Relaxed crystal structures

Hf6IrN4 (Cmcm), relaxed in r2SCAN:
{"group": "Cmcm", "cell": {"a": 3.247, "b": 10.935, "c": 17.006}, "sites": [["Hf", "4a", 0, 0, 0], ["Hf", "4c", 0, 0.1492, 0.25], ["Hf", "8f", 0, 0.2742, 0.581], ["Hf", "8f", 0, 0.459, 0.1521], ["Ir", "4c", 0, 0.8373, 0.25], ["N", "8f", 0, 0.0949, 0.1186], ["N", "8f", 0, 0.3621, 0.038]]}

BaGaN (C2/m), relaxed in r2SCAN:
{"group": "C2/m", "cell": {"a": 7.688, "b": 4.308, "c": 8.773, "beta": 103.12}, "sites": [["Ba", "4i", 0.081, 0, 0.3043], ["Ga", "4i", 0.3354, 0, 0.9993], ["N", "4i", 0.4206, 0, 0.4647]]}

Nb3N2 (C2/m), relaxed in r2SCAN:
{"group": "C2/m", "cell": {"a": 5.345, "b": 9.144, "c": 5.377, "beta": 109.18}, "sites": [["Nb", "4i", 0.2386, 0, 0.2416], ["Nb", "8j", 0.2446, 0.3321, 0.2451], ["N", "2b", 0, 0.5, 0], ["N", "2c", 0, 0, 0.5], ["N", "4h", 0, 0.3373, 0.5]]}

Ca3Ga3N5 (P-1), relaxed in r2SCAN:
{"group": "P-1", "cell": {"a": 5.852, "b": 6.854, "c": 8.396, "alpha": 107.38, "beta": 105.84, "gamma": 95.21}, "sites": [["Ca", "2i", 0.1546, 0.1401, 0.1963], ["Ca", "2i", 0.1642, 0.3661, 0.8813], ["Ca", "2i", 0.3174, 0.9129, 0.6067], ["Ga", "2i", 0.2125, 0.445, 0.5648], ["Ga", "2i", 0.363, 0.6339, 0.2844], ["Ga", "2i", 0.4053, 0.8123, 0.9692], ["N", "2i", 0.1037, 0.5674, 0.3821], ["N", "2i", 0.2141, 0.731, 0.0971], ["N", "2i", 0.2573, 0.0283, 0.8882], ["N", "2i", 0.3496, 0.1966, 0.5092], ["N", "2i", 0.4722, 0.6025, 0.7835]]}

BaGaN (Cmcm), relaxed in r2SCAN:
{"group": "Cmcm", "cell": {"a": 4.123, "b": 15.65, "c": 4.227}, "sites": [["Ba", "4c", 0, 0.1655, 0.25], ["Ga", "4c", 0, 0.4544, 0.25], ["N", "4c", 0, 0.3379, 0.25]]}

BaGaN (Cmcm), relaxed in r2SCANh:
{"group": "Cmcm", "cell": {"a": 4.098, "b": 15.66, "c": 4.236}, "sites": [["Ba", "4c", 0, 0.1661, 0.25], ["Ga", "4c", 0, 0.4543, 0.25], ["N", "4c", 0, 0.3384, 0.25]]}

BaGaN (C2/m), relaxed in r2SCANh:
{"group": "C2/m", "cell": {"a": 7.674, "b": 4.321, "c": 8.77, "beta": 102.97}, "sites": [["Ba", "4i", 0.0796, 0, 0.3018], ["Ga", "4i", 0.3344, 0, 0.9992], ["N", "4i", 0.4206, 0, 0.4656]]}
